Relaxed surfaces of YSc2SbGe6Te12 (C2/m)

Miller indices refer to the conventional cell with roughly a = 7.3 Å, b = 12.6 Å, c = 14.5 Å, beta = 99.5°. A slab's termination, or an adsorbate's site, needn't be the most stable one. Unless it was free, the lattice is the bulk crystal's, which may come from another functional.

A (13-3) slab (24 Ge, 4 Sb, 8 Sc, 48 Te and 4 Y atoms), relaxed in r2SCAN+rVV10 with the first 44 atoms held:
88
Lattice="12.5984 0 0 -4.2129 17.2743 0 0 0 30.419" pbc="T T F"
Ge 2.055 6.094 13.546
Ge 10.664 6.104 13.539
Te 0.143 16.767 13.639
Te 8.372 16.801 13.636
Sb 2.17 1.642 13.705
Sc 10.54 1.614 13.664
Sc 6.399 1.671 13.747
Te 8.482 3.688 13.673
Ge 6.36 6.197 13.695
Te 0.067 8.067 13.742
Te 4.265 8.066 13.74
Te 8.466 8.078 13.733
Y 6.363 10.279 13.705
Te 0.061 12.492 13.668
Te 4.26 12.481 13.677
Te 8.461 12.493 13.67
Ge 6.366 14.362 13.715
Te 4.244 16.871 13.737
Te -0.015 3.792 13.771
Te 4.354 3.758 13.774
Ge -1.927 14.465 13.865
Ge 2.062 14.455 13.872
Ge 4.378 8.159 16.547
Te 10.668 1.548 16.648
Te 6.299 1.583 16.645
Ge 8.367 8.15 16.554
Te 2.17 1.652 16.746
Sc 4.254 3.67 16.672
Sb 8.482 3.698 16.714
Te 2.196 5.744 16.682
Ge 0.073 8.253 16.704
Te -2.022 10.122 16.749
Te 2.18 10.133 16.742
Y 0.077 12.335 16.714
Te -2.027 14.537 16.686
Te 2.175 14.549 16.679
Te 6.373 14.548 16.677
Ge 0.08 16.418 16.724
Sc 0.113 3.727 16.755
Te 6.297 5.848 16.78
Te 10.666 5.813 16.783
Te 6.379 10.123 16.751
Ge 4.385 16.52 16.874
Ge 8.374 16.511 16.88
Te 0.109 8.593 7.643
Ge -1.344 10.789 8.298
Ge 1.418 10.886 8.277
Ge 0.003 12.039 10.505
Te -2.051 14.736 10.514
Te 2.182 1.542 10.619
Y 0.118 8.154 10.626
Te 1.975 14.729 10.629
Te 6.524 14.653 10.647
Te 6.316 10.528 10.66
Te 6.206 1.544 10.755
Te 10.707 1.532 10.765
Te 2.166 5.925 10.825
Te 10.537 6.025 10.795
Sc -0.037 16.755 10.8
Ge -0.043 4.21 10.943
Te -2.065 10.287 10.889
Te 2.206 10.411 10.864
Ge 8.288 12.482 10.94
Sc -4.026 16.801 10.857
Sb 4.035 16.815 10.901
Ge 4.419 12.485 10.958
Ge 10.696 1.131 19.476
Sb 2.405 5.8 19.518
Ge -1.848 10.133 19.479
Ge 2.02 10.13 19.461
Te 8.505 12.328 19.53
Sc 10.466 5.813 19.562
Sc 6.477 5.86 19.619
Te 4.234 12.204 19.555
Te 8.501 16.589 19.624
Te 4.274 16.69 19.594
Te -0.054 3.808 19.654
Te 4.447 3.796 19.664
Te 8.471 3.798 19.8
Te 4.465 7.886 19.79
Te -0.084 7.962 19.772
Te 0.124 12.087 19.759
Y 6.322 14.461 19.793
Te 8.491 7.879 19.905
Ge 6.437 10.576 19.914
Ge 5.022 11.729 22.142
Ge 7.784 11.826 22.121
Te 6.331 14.022 22.776

A (13-3) slab (24 Ge, 4 Sb, 8 Sc, 48 Te and 4 Y atoms), relaxed in r2SCAN+rVV10 with the first 44 atoms held:
88
Lattice="12.5984 0 0 -4.2129 17.2743 0 0 0 30.419" pbc="T T F"
Ge 2.055 6.094 13.546
Ge 10.664 6.104 13.539
Te 0.143 16.767 13.639
Te 8.372 16.801 13.636
Sb 2.17 1.642 13.705
Sc 10.54 1.614 13.664
Sc 6.399 1.671 13.747
Te 8.482 3.688 13.673
Ge 6.36 6.197 13.695
Te 0.067 8.067 13.742
Te 4.265 8.066 13.74
Te 8.466 8.078 13.733
Y 6.363 10.279 13.705
Te 0.061 12.492 13.668
Te 4.26 12.481 13.677
Te 8.461 12.493 13.67
Ge 6.366 14.362 13.715
Te 4.244 16.871 13.737
Te -0.015 3.792 13.771
Te 4.354 3.758 13.774
Ge -1.927 14.465 13.865
Ge 2.062 14.455 13.872
Ge 4.378 8.159 16.547
Te 10.668 1.548 16.648
Te 6.299 1.583 16.645
Ge 8.367 8.15 16.554
Te 2.17 1.652 16.746
Sc 4.254 3.67 16.672
Sb 8.482 3.698 16.714
Te 2.196 5.744 16.682
Ge 0.073 8.253 16.704
Te -2.022 10.122 16.749
Te 2.18 10.133 16.742
Y 0.077 12.335 16.714
Te -2.027 14.537 16.686
Te 2.175 14.549 16.679
Te 6.373 14.548 16.677
Ge 0.08 16.418 16.724
Sc 0.113 3.727 16.755
Te 6.297 5.848 16.78
Te 10.666 5.813 16.783
Te 6.379 10.123 16.751
Ge 4.385 16.52 16.874
Ge 8.374 16.511 16.88
Te 0.124 8.679 7.657
Ge -1.318 10.872 8.344
Ge 1.44 10.955 8.338
Te -2.058 14.733 10.522
Te 2.172 1.522 10.611
Y 0.106 8.151 10.635
Ge 0.023 12.119 10.565
Te 1.971 14.717 10.624
Te 6.356 10.503 10.674
Te 6.506 14.646 10.674
Te 10.688 1.542 10.767
Te 6.203 1.566 10.765
Te 2.165 5.926 10.825
Te 10.54 6.009 10.796
Sc -0.028 16.753 10.799
Ge -0.028 4.196 10.944
Te -2.043 10.33 10.919
Te 2.191 10.415 10.92
Ge 8.297 12.5 10.947
Sc -4.053 16.789 10.858
Sb 4.031 16.844 10.901
Ge 4.424 12.443 10.951
Ge 10.681 1.144 19.475
Sb 2.408 5.771 19.518
Ge -1.857 10.115 19.472
Ge 2.015 10.172 19.468
Te 4.249 12.2 19.499
Te 8.483 12.285 19.5
Sc 10.492 5.826 19.561
Sc 6.468 5.862 19.62
Te 8.498 16.605 19.623
Te 4.274 16.688 19.594
Te -0.035 3.798 19.652
Te 4.449 3.774 19.654
Te -0.066 7.969 19.745
Te 0.083 12.111 19.745
Te 8.481 3.818 19.808
Te 4.469 7.898 19.795
Y 6.334 14.464 19.784
Te 8.498 7.882 19.897
Ge 6.416 10.495 19.854
Ge 5 11.66 22.081
Ge 7.757 11.743 22.075
Te 6.316 13.936 22.762

A (13-3) slab (24 Ge, 4 Sb, 8 Sc, 48 Te and 4 Y atoms), relaxed in r2SCAN+rVV10 with the first 44 atoms held:
88
Lattice="12.5984 0 0 -4.2129 17.2743 0 0 0 24.6597" pbc="T T F"
Ge -2.234 11.033 10.666
Ge 6.375 11.043 10.659
Te 4.183 0.146 10.798
Te -0.016 0.156 10.788
Te 8.385 0.158 10.79
Ge 6.29 2.027 10.835
Te 0.066 4.432 10.76
Te 8.295 4.466 10.756
Sc 6.251 6.553 10.784
Sb 10.479 6.581 10.825
Te 4.193 8.627 10.793
Ge 2.07 11.136 10.816
Y 2.073 15.218 10.825
Te 4.167 4.535 10.858
Sc 2.109 6.61 10.867
Te 0.064 8.697 10.895
Te 8.294 8.731 10.891
Te -0.025 13.005 10.861
Te 4.177 13.017 10.853
Te 8.375 13.006 10.863
Ge 1.985 2.12 10.992
Ge 10.594 2.129 10.985
Ge 0.088 13.098 13.668
Ge 4.078 13.089 13.675
Y 0 0 13.834
Te 2.098 2.214 13.799
Te 6.296 2.212 13.797
Te 10.495 2.202 13.807
Ge 0.003 4.083 13.844
Te 2.009 6.522 13.765
Te 6.378 6.487 13.769
Sc -0.036 8.609 13.793
Sb 4.193 8.637 13.834
Te -2.094 10.683 13.802
Ge 8.382 13.192 13.825
Te 10.479 6.591 13.866
Sc 8.421 8.666 13.876
Te 2.007 10.787 13.9
Te 6.376 10.752 13.904
Te -2.11 15.072 13.862
Te 2.089 15.062 13.872
Te 6.287 15.061 13.87
Ge 4.308 4.185 13.994
Ge 8.297 4.176 14.001
Te 10.456 2.567 7.647
Te 1.941 2.475 7.662
Te -2.151 15.337 7.731
Te 6.272 15.327 7.725
Te 6.373 2.379 7.826
Te 10.475 6.583 7.838
Te 2.065 15.308 7.828
Te 6.428 6.605 7.925
Te 6.294 10.926 7.892
Te -2.18 10.96 7.899
Ge 8.36 17.078 7.91
Sb 4.152 4.211 7.996
Sc -0.116 4.47 7.957
Sc 8.424 4.51 7.99
Te 1.946 6.663 7.953
Ge 3.973 8.921 8.035
Te 2.09 10.912 8.018
Y 8.376 13.264 7.959
Ge 0.043 17.19 8.032
Ge 4.098 17.177 8.039
Ge 0.197 8.945 8.109
Ge 8.314 9.013 8.079
Te -0.016 4.306 16.641
Ge 6.357 6.205 16.581
Ge 1.877 6.273 16.55
Ge 10.699 6.298 16.624
Ge -2.182 15.303 16.628
Ge 6.361 15.316 16.621
Y 6.296 1.955 16.701
Te 0.127 8.555 16.707
Te 8.244 8.613 16.735
Sc 2.19 10.749 16.702
Sc 6.248 10.709 16.67
Sb -2.079 11.007 16.663
Ge 2.099 15.415 16.75
Te 4.254 4.259 16.76
Te 8.378 4.292 16.767
Te 4.196 8.635 16.822
Te 8.299 12.84 16.834
Te 8.394 17.185 16.831
Te 0.011 17.156 16.929
Te 4.187 17.166 16.935
Te 0.132 12.744 16.997
Te 4.216 12.651 17.012

A (001) slab (6 Ge, 1 Sb, 2 Sc, 12 Te and 1 Y atoms), relaxed in r2SCAN+rVV10 with the first 6 atoms held:
22
Lattice="7.2663 0 0 3.6331 6.3183 0 0 0 27.5349" pbc="T T F"
Te 0.064 0 12.849
Te 3.696 2.107 12.863
Te 7.329 4.211 12.863
Ge 2.604 0 14.369
Ge 6.056 2.001 14.381
Ge 9.689 4.317 14.381
Ge 6.539 0 7.63
Ge 4.089 1.414 7.636
Ge 7.722 4.905 7.636
Te 6.148 2.15 9.238
Te 2.515 4.168 9.238
Te 2.434 0 9.254
Y 4.923 0 10.885
Te 4.804 0 16.231
Te 1.362 2.212 16.283
Te 4.995 4.106 16.283
Sc 3.705 2.147 18.086
Sc 7.338 4.171 18.086
Sb 0.144 0 18.243
Te 2.581 0 19.712
Te 6.121 2.123 19.717
Te 2.488 4.195 19.717

A (021) slab (12 Ge, 2 Sb, 4 Sc, 24 Te and 2 Y atoms), relaxed in r2SCAN+rVV10 with the first 17 atoms held:
44
Lattice="7.2663 0 0 -1.266 15.5997 0 0 0 27.4625" pbc="T T F"
Te 6.064 6.001 11.586
Sc 2.45 0.28 11.752
Te 4.837 10.22 12.021
Ge 1.338 4.611 12.201
Te 3.555 14.314 12.432
Te 3.557 2.746 13.027
Ge 6.11 12.503 13.427
Te 2.429 6.842 13.518
Sb 6.083 1.157 13.731
Te 1.204 11.072 13.944
Ge 4.789 5.411 14.036
Te 0.077 15.168 14.435
Te 0.079 3.6 15.03
Ge 2.295 13.303 15.261
Te 6.063 7.694 15.441
Sc 2.45 2.034 15.71
Te 4.835 11.913 15.877
Ge 2.491 10.12 7.835
Te 4.675 8.593 8.128
Sb 1.393 14.127 8.272
Te 3.796 12.621 8.591
Te 3.781 0.967 9.112
Ge 5.871 10.613 9.555
Te 2.39 5.084 9.672
Te 1.166 9.403 10.116
Sc 4.753 15.031 10.054
Ge 4.656 3.885 10.565
Te -0.049 13.457 10.62
Y 3.588 7.565 10.83
Te 0.148 1.72 10.869
Ge 2.455 11.59 11.482
Te 4.835 0.497 16.326
Ge 1.103 6.232 16.318
Te 3.726 4.371 16.779
Y -0.06 10.229 16.784
Ge -0.853 14.485 17.027
Te 2.362 8.524 17.327
Sc 6.114 2.887 17.398
Te 1.268 12.855 17.727
Ge 5.079 6.977 17.922
Te 1.159 1.331 18.186
Te -0.031 5.293 18.744
Te 6.005 9.272 19.326
Ge 1.004 7.831 19.609

A (010) slab (12 Ge, 2 Sb, 4 Sc, 24 Te and 2 Y atoms), relaxed in r2SCAN+rVV10 with the first 22 atoms held:
44
Lattice="7.2663 0 0 2.3671 14.2629 0 0 0 27.8799" pbc="T T F"
Ge 6.11 3.366 11.759
Ge 3.523 10.897 11.759
Te 1.204 1.848 11.865
Te 3.555 5.424 11.935
Sc 1.184 7.131 11.922
Te 6.079 8.839 11.935
Te 8.43 12.415 11.865
Te 7.188 5.424 13.899
Sc 4.817 7.131 13.912
Te 2.446 8.839 13.899
Te 4.837 1.848 13.968
Te 4.797 12.415 13.968
Ge 2.477 3.366 14.075
Ge 7.157 10.897 14.075
Y 3.633 0 16.076
Te 1.202 1.834 16.076
Ge 5.928 3.354 16.076
Te 3.71 5.393 16.076
Sb 1.184 7.131 16.076
Te 5.924 8.869 16.076
Ge 3.705 10.909 16.076
Te 8.432 12.429 16.076
Te 1.101 1.953 7.628
Te 8.533 12.31 7.628
Ge 6.137 3.442 8.002
Ge 3.496 10.821 8.002
Y 0 0 9.666
Te 4.815 1.811 9.763
Ge 2.201 3.283 9.772
Te 7.344 5.359 9.758
Te 2.289 8.904 9.758
Ge 7.433 10.98 9.772
Te 4.819 12.452 9.763
Sb 4.817 7.131 10.042
Te 4.878 1.914 18.139
Ge 2.733 3.646 18.1
Ge 6.9 10.617 18.1
Te 4.755 12.349 18.139
Te 7.143 5.384 18.156
Te 2.491 8.879 18.156
Sc 4.817 7.131 18.458
Sc 1.184 7.131 19.859
Te 3.428 5.471 20.307
Te 6.206 8.792 20.307

A (11-1) slab (12 Ge, 2 Sb, 4 Sc, 24 Te and 2 Y atoms), relaxed in r2SCAN+rVV10:
44
Lattice="7.2884 0 0 -2.4421 14.8818 0 0 0 27.0648" pbc="T T F"
Ge 4.857 4.451 7.771
Te 2.549 3.032 7.933
Te 1.048 10.077 7.861
Te 3.902 6.908 8.74
Sc -1.165 8.739 8.895
Te 2.458 14.281 9.017
Ge 1.358 4.948 9.513
Ge 0.244 12.826 9.675
Te 6.145 3.59 10.041
Te 4.856 10.924 10.01
Sb 2.326 9.327 10.296
Y 3.694 1.752 10.442
Te 1.253 0.027 11.016
Te -0.072 7.618 11.157
Ge 4.801 5.773 11.32
Ge 3.534 13.56 11.491
Te 2.445 4.22 11.9
Te 1.16 11.52 12.064
Sc -1.349 9.895 12.524
Te 4.896 0.698 13.061
Te 3.711 8.196 13.069
Ge 0.098 14.119 13.34
Ge 1.171 6.156 13.724
Te 6.103 4.695 14.004
Te 4.846 12.079 13.995
Sc 2.617 10.379 14.54
Te 0.108 8.755 15.001
Te 1.266 1.173 15.165
Ge 5.023 6.715 15.574
Ge 3.755 14.502 15.744
Te 1.34 12.656 15.908
Te 2.457 5.366 16.048
Y 0.017 3.641 16.622
Sb -1.057 10.948 16.769
Te 4.854 1.803 17.024
Te 3.701 9.351 17.055
Ge 1.025 7.449 17.39
Ge 2.353 0.445 17.552
Te 6.098 5.994 18.048
Sc 2.434 11.536 18.17
Te 4.655 13.367 18.324
Te 1.161 2.361 19.132
Te 0.221 10.198 19.204
Ge 6.142 0.942 19.294

A (110) slab (24 Ge, 4 Sb, 8 Sc, 48 Te and 4 Y atoms), relaxed in r2SCAN+rVV10:
88
Lattice="14.458 0 0 -1.1897 14.5282 0 0 0 27.7699" pbc="T T F"
Te 7.941 6.656 7.84
Te 7.356 13.915 7.944
Sb 6.203 8.789 7.994
Te 11.738 2.165 8.387
Te 11.281 9.439 8.412
Ge 9.228 11.785 8.479
Ge 10.082 4.302 8.572
Te 0.764 4.931 8.992
Te 0.278 12.259 8.954
Ge 2.471 2.806 9.386
Ge 1.802 10.094 9.387
Te 4.77 0.307 9.527
Te 4.203 7.527 9.544
Sc 6.268 5.545 9.862
Sc 5.574 12.909 9.854
Ge 9.869 0.808 9.981
Te 7.929 3.164 10.009
Te 7.35 10.423 10.133
Ge 9.727 8.254 10.204
Te 10.56 13.059 10.497
Te 11.235 5.749 10.589
Y 13.193 3.447 10.688
Y 12.677 10.819 10.655
Te 0.902 1.279 11.005
Te 0.237 8.549 11.026
Ge 1.52 13.492 11.116
Ge 1.819 6.062 11.235
Te 4.2 3.952 11.316
Te 3.577 11.18 11.334
Sc 5.997 1.651 11.753
Sc 5.406 8.906 11.88
Te 7.398 6.797 12.077
Te 6.785 14.049 12.083
Ge 9.584 4.287 12.363
Ge 9.1 11.606 12.382
Te 10.725 9.396 12.614
Te 11.273 2.127 12.659
Te 0.194 4.856 13.097
Te -0.444 12.144 13.083
Ge 1.858 2.549 13.333
Ge 1.171 9.974 13.255
Te 4.172 0.429 13.666
Te 3.561 7.676 13.668
Sb 5.497 5.327 13.886
Sb 4.798 12.547 13.884
Te 7.312 2.917 14.104
Te 6.733 10.198 14.102
Ge 9.626 0.797 14.436
Ge 9.123 7.901 14.515
Te 10.738 5.731 14.687
Te 10.1 13.018 14.673
Te 0.21 1.22 15.111
Te -0.431 8.478 15.156
Ge 1.195 6.268 15.388
Ge 0.71 13.587 15.407
Te 3.51 3.826 15.687
Te 2.896 11.078 15.693
Sc 4.888 8.969 15.89
Sc 5.487 1.695 16.017
Te 6.718 6.695 16.436
Ge 8.475 11.812 16.535
Te 6.094 13.923 16.453
Ge 8.774 4.383 16.654
Te 10.057 9.325 16.744
Te 10.582 2.067 16.765
Y 12.075 7.055 17.115
Y 11.559 14.428 17.082
Te -0.941 12.126 17.181
Te -0.266 4.815 17.273
Te 2.944 7.452 17.637
Ge 0.567 9.621 17.566
Te 3.555 0.182 17.761
Ge 1.615 2.539 17.789
Sc 4.72 4.966 17.916
Sc 4.026 12.33 17.908
Te 6.714 3.04 18.243
Te 6.091 10.348 18.226
Ge 9.013 0.541 18.384
Ge 8.492 7.781 18.383
Te 10.016 5.615 18.816
Te 9.53 12.944 18.778
Ge 0.212 13.573 19.198
Ge 1.066 6.089 19.291
Te 14.204 1.181 19.383
Te 13.472 8.436 19.358
Te 2.938 3.96 19.826
Sb 4.091 9.086 19.776
Te 2.353 11.219 19.93

A (101) slab (24 Ge, 4 Sb, 8 Sc, 48 Te and 4 Y atoms), relaxed in r2SCAN+rVV10 with the first 44 atoms held:
88
Lattice="12.6367 0 0 0 17.2114 0 0 0 24.6698" pbc="T T F"
Te 2.177 10.551 10.739
Te 10.46 10.551 10.739
Ge 4.317 17.103 10.661
Ge 8.32 17.103 10.661
Ge 0 0.003 10.805
Y 0 4.067 10.83
Te 2.107 6.272 10.793
Te 6.318 6.259 10.799
Te 10.529 6.272 10.793
Sb 0 12.673 10.83
Sc 4.154 12.673 10.83
Sc 8.483 12.673 10.83
Te 6.318 14.733 10.774
Te 2.107 1.862 10.866
Te 6.318 1.875 10.86
Te 10.529 1.862 10.866
Ge 0 8.131 10.854
Te 6.318 10.613 10.885
Te 2.177 14.794 10.92
Te 10.46 14.794 10.92
Ge 4.317 8.242 10.998
Ge 8.32 8.242 10.998
Ge 2.001 1.925 13.671
Ge 10.635 1.925 13.671
Ge 6.318 2.037 13.816
Y 6.318 6.101 13.84
Te 0 8.293 13.81
Te 4.211 8.305 13.804
Te 8.426 8.305 13.804
Te 4.141 12.585 13.75
Te 8.495 12.585 13.75
Sc 2.164 14.706 13.84
Sb 6.318 14.706 13.84
Sc 10.472 14.706 13.84
Te 0 16.766 13.785
Te 0 3.908 13.871
Te 4.211 3.896 13.877
Te 8.426 3.896 13.877
Ge 6.318 10.164 13.865
Te 0 12.646 13.896
Te 4.141 16.828 13.93
Te 8.495 16.828 13.93
Ge 2.001 10.276 14.009
Ge 10.635 10.276 14.009
Te 4.215 4.195 7.728
Te 8.422 4.195 7.728
Te 4.093 8.571 7.663
Te 8.543 8.571 7.663
Te 0 4.162 7.835
Te 0 12.715 7.813
Ge 6.318 5.928 7.906
Te 0 8.65 7.853
Te 4.259 17.005 7.895
Te 8.377 17.005 7.895
Y 6.318 2.162 7.96
Ge 2.018 6.064 8.041
Ge 10.618 6.064 8.041
Sb 6.318 10.349 7.977
Sc 2.141 10.605 7.973
Sc 10.496 10.605 7.973
Te 4.095 12.721 7.972
Te 8.541 12.721 7.972
Ge 6.318 15.075 8.003
Te 0 17.009 8.017
Ge 1.965 15.066 8.117
Ge 10.671 15.066 8.117
Ge 4.3 4.103 16.629
Ge 8.337 4.103 16.629
Ge 4.353 12.313 16.553
Ge 8.284 12.313 16.553
Y 0 8.005 16.709
Te 6.318 10.37 16.653
Ge 0 12.304 16.667
Te 2.223 14.658 16.697
Te 10.414 14.658 16.697
Sc 4.178 16.774 16.697
Sc 8.459 16.774 16.697
Sb 0 17.03 16.693
Te 6.318 1.518 16.817
Ge 0 4.24 16.764
Te 6.318 6.006 16.835
Te 2.059 10.374 16.775
Te 10.578 10.374 16.775
Te 2.103 5.973 16.942
Te 10.533 5.973 16.942
Te 6.318 14.664 16.856
Te 2.225 1.597 17.007
Te 10.412 1.597 17.007

A (111) slab (12 Ge, 2 Sb, 4 Sc, 24 Te and 2 Y atoms), relaxed in r2SCAN+rVV10:
44
Lattice="7.2884 0 0 -2.4863 16.5279 0 0 0 27.5887" pbc="T T F"
Ge 0.129 4.859 7.859
Te 2.397 6.286 8.226
Te 1.212 2.256 8.486
Ge 3.398 3.938 9.385
Sc 2.514 0.045 9.74
Te 0.018 9.627 10.14
Te 0.946 13.954 10.145
Te 4.888 1.354 10.196
Te 6.114 5.35 10.204
Y 1.241 6.982 10.922
Ge 0.144 3.03 11.137
Ge 2.288 10.72 11.138
Sb 3.379 15.296 11.207
Te 2.514 4.331 11.964
Te 3.643 8.562 12.007
Te 4.855 12.672 12.071
Te 1.212 0.257 12.152
Ge -1.076 9.783 12.672
Sc -0.173 14.195 12.889
Ge 3.833 1.996 13
Te 0.01 7.421 13.731
Te 1.308 11.699 13.663
Te 6.105 3.355 13.858
Te 2.321 15.605 13.925
Ge 2.281 8.78 14.588
Sc 3.801 13.109 14.699
Ge -0.098 0.993 14.917
Te 4.902 10.519 15.437
Te -1.227 14.632 15.518
Te 2.471 2.214 15.582
Te 3.601 6.445 15.624
Sb 0.25 12.008 16.382
Ge 3.826 0.056 16.45
Ge 5.971 7.746 16.451
Y 4.874 3.794 16.667
Te 6.097 1.149 17.449
Te 0 5.426 17.385
Te 1.227 9.422 17.393
Te 2.682 13.35 17.444
Sc 3.6 10.731 17.848
Ge 2.716 6.838 18.204
Te 4.902 8.52 19.103
Te 3.717 4.49 19.363
Ge 5.986 5.917 19.73

A (130) slab (18 Ge, 3 Sb, 6 Sc, 36 Te and 3 Y atoms), relaxed in r2SCAN+rVV10 with the first 29 atoms held:
66
Lattice="12.5984 0 0 2.0479 14.3122 0 0 0 28.3494" pbc="T T F"
Sc 6.302 5.8 11.998
Sb 10.53 5.796 12.048
Sc 2.16 5.792 12.098
Te 2.115 11.061 12.498
Te 6.313 11.061 12.495
Te 10.514 11.075 12.497
Ge 12.653 1.953 12.815
Ge 4.359 1.938 12.996
Ge 8.348 1.926 12.995
Te 4.244 7.404 13.314
Te 12.714 7.394 13.436
Te 8.345 7.423 13.455
Y 8.411 12.801 13.864
Te 2.06 3.896 14.292
Te 6.429 3.867 14.273
Te 10.53 3.886 14.414
Ge 6.426 9.363 14.733
Ge 10.415 9.351 14.732
Ge 2.121 9.336 14.913
Te 0.061 0.229 15.23
Te 4.26 0.215 15.231
Te 8.461 0.229 15.233
Sc 12.614 5.498 15.63
Sb 4.244 5.494 15.68
Sc 8.472 5.489 15.73
Te 4.228 10.772 16.128
Te 8.427 10.758 16.129
Te 12.625 10.758 16.127
Ge 6.366 1.651 16.446
Ge 2.052 9.884 7.881
Te 12.682 0.899 8.029
Te 4.182 11.277 8.849
Te 12.559 11.295 8.89
Ge 10.826 2.287 9.503
Ge 1.934 2.258 9.574
Te 2.076 7.751 9.788
Y 2.092 13.023 10.096
Te 12.71 4.128 10.626
Te 8.384 4.411 10.696
Te 4.245 4.272 10.85
Ge 3.905 9.541 11.001
Ge 12.874 9.554 11.025
Ge 8.408 9.668 11.513
Te 10.546 0.541 11.607
Te 2.141 0.499 11.66
Te 6.365 0.587 11.655
Ge 2.133 1.512 16.542
Ge 10.614 1.558 16.585
Te 6.442 7.178 16.972
Te 10.606 7.065 17.055
Te 2.073 7.217 17.133
Y 2.126 12.521 17.568
Te 12.911 3.61 17.986
Te 8.338 3.69 17.972
Te 4.188 3.498 18.062
Ge 4.021 8.987 18.324
Ge 12.938 9.055 18.4
Te 10.566 0.009 18.842
Sc 6.158 5.225 18.935
Te 4.224 14.297 18.851
Sb 11.019 5.324 19.294
Sc 2.379 5.415 19.353
Te 2.205 10.455 19.785
Ge 12.686 1.343 19.861
Te 4.515 6.641 20.654
Te 12.94 6.716 20.784

A (131) slab (18 Ge, 3 Sb, 6 Sc, 36 Te and 3 Y atoms), relaxed in r2SCAN+rVV10 with the first 34 atoms held:
66
Lattice="12.5984 0 0 -4.2641 15.0589 0 0 0 28.7407" pbc="T T F"
Te 4.244 2.939 12.535
Te 2.115 6.685 12.625
Te 6.313 6.685 12.622
Te 10.514 6.698 12.627
Te 2.165 14.334 12.613
Te -2.204 14.357 12.638
Te 0.116 2.9 12.651
Te 8.345 2.923 12.676
Te -0.004 10.559 12.662
Te 4.197 10.572 12.667
Te 8.395 10.573 12.665
Te 6.266 14.318 12.754
Ge 2.102 11.659 14.188
Sc 0.015 0.531 14.323
Sb 4.244 0.515 14.37
Sc 8.472 0.498 14.418
Ge 6.426 4.498 14.384
Ge 10.415 4.487 14.381
Y 8.411 8.044 14.37
Ge -2.202 11.59 14.356
Ge 6.407 11.601 14.36
Ge 2.121 4.429 14.553
Te 10.556 1.77 15.986
Te 6.428 1.731 16.103
Te 2.058 1.754 16.128
Te 0.026 5.516 16.074
Te 4.228 5.529 16.079
Te 8.427 5.515 16.076
Te -2.089 9.403 16.118
Te 2.109 9.403 16.116
Te 6.308 9.39 16.114
Te 4.108 13.188 16.09
Te 8.477 13.165 16.064
Te -0.02 13.149 16.206
Ge 2.023 6.633 7.873
Te 4.144 7.788 9.136
Te 8.214 0.632 9.155
Te 2.07 4.085 9.22
Te -0.058 7.751 9.192
Te 2.02 11.795 9.233
Te 4.109 0.447 9.321
Ge 3.916 5.591 10.817
Y 2.049 9.166 10.796
Sc 6.179 1.509 10.856
Ge 0.27 5.542 10.867
Ge 3.872 12.759 10.922
Sb 10.173 1.495 10.954
Sc 2.251 1.735 11.045
Ge 0.228 13.001 10.955
Ge 8.418 5.614 11.305
Ge 8.404 10.474 17.435
Sc 1.972 14.353 17.696
Ge 3.996 3.087 17.786
Ge 0.351 3.329 17.819
Sb 6.649 14.593 17.787
Y 2.175 6.922 17.945
Ge 0.308 10.497 17.923
Ge 3.954 10.546 17.873
Sc -1.956 14.579 17.885
Te 4.378 0.582 19.42
Te 2.204 4.293 19.508
Te 4.281 8.337 19.549
Te 2.154 12.003 19.521
Te 0.273 0.397 19.586
Te 0.08 8.3 19.605
Ge 2.201 9.455 20.868

A (011) slab (18 Ge, 3 Sb, 6 Sc, 36 Te and 3 Y atoms), relaxed in r2SCAN+rVV10 with the first 27 atoms held:
66
Lattice="7.2663 0 0 2.3671 19.0556 0 0 0 29.3425" pbc="T T F"
Ge 2.477 16.416 11.997
Te 1.187 0.32 12.234
Te 2.429 9.789 12.379
Sb 2.45 3.042 12.731
Y 3.633 12.57 12.731
Te 4.837 15.35 13.084
Te 3.712 5.764 13.229
Ge 4.789 8.724 13.465
Ge 6.11 17.952 13.731
Te 4.976 1.741 13.884
Te 6.064 11.197 13.947
Sc 6.083 4.477 14.351
Te 7.345 7.066 14.699
Te 8.47 16.745 14.658
Ge 1.338 10.06 14.956
Ge 7.194 0.215 15.236
Te 1.187 3.208 15.493
Te 2.429 12.585 15.534
Sc 2.45 5.797 15.841
Te 4.835 18.132 16.245
Te 3.557 8.533 16.308
Ge 4.789 11.378 16.461
Ge 3.743 1.55 16.727
Te 4.821 4.51 16.963
Te 6.063 13.979 17.108
Sb 6.083 7.232 17.461
Y 7.266 16.76 17.461
Te 6.184 6.029 7.595
Te 8.612 11.229 7.893
Sb 8.728 17.998 8.317
Te 7.404 1.565 8.372
Y 7.518 8.651 8.392
Ge 1.037 4.786 8.858
Ge 2.32 13.497 8.961
Te 3.845 16.713 9.111
Te 2.503 7.027 9.317
Sc 2.355 0.334 9.736
Te 3.743 2.838 9.84
Te 4.713 12.484 9.895
Ge 5.104 5.971 10.15
Ge 5.847 14.863 10.569
Te 7.228 18.066 10.726
Te 6.088 8.461 10.919
Sc 6.042 1.636 11.042
Te 7.202 4.363 11.499
Te 8.413 13.909 11.513
Ge 1.217 7.269 11.909
Te 6.135 0.494 17.75
Te 7.412 9.951 17.829
Ge 8.402 12.891 18.348
Ge 7.527 3.032 18.53
Te 1.359 6.013 18.633
Te 2.415 15.375 18.576
Sc 2.477 8.799 19.159
Te 2.61 1.785 19.303
Te 3.776 11.285 19.484
Ge 3.988 4.121 19.707
Ge 5.128 14.139 19.703
Te 6.068 16.761 20.21
Te 4.926 7.461 20.266
Sc 6.22 10.097 20.362
Te 6.226 3.217 20.864
Te 7.284 12.79 20.977
Ge 8.316 15.476 20.954
Ge 7.312 6.312 21.076
Te 1.156 8.84 21.684
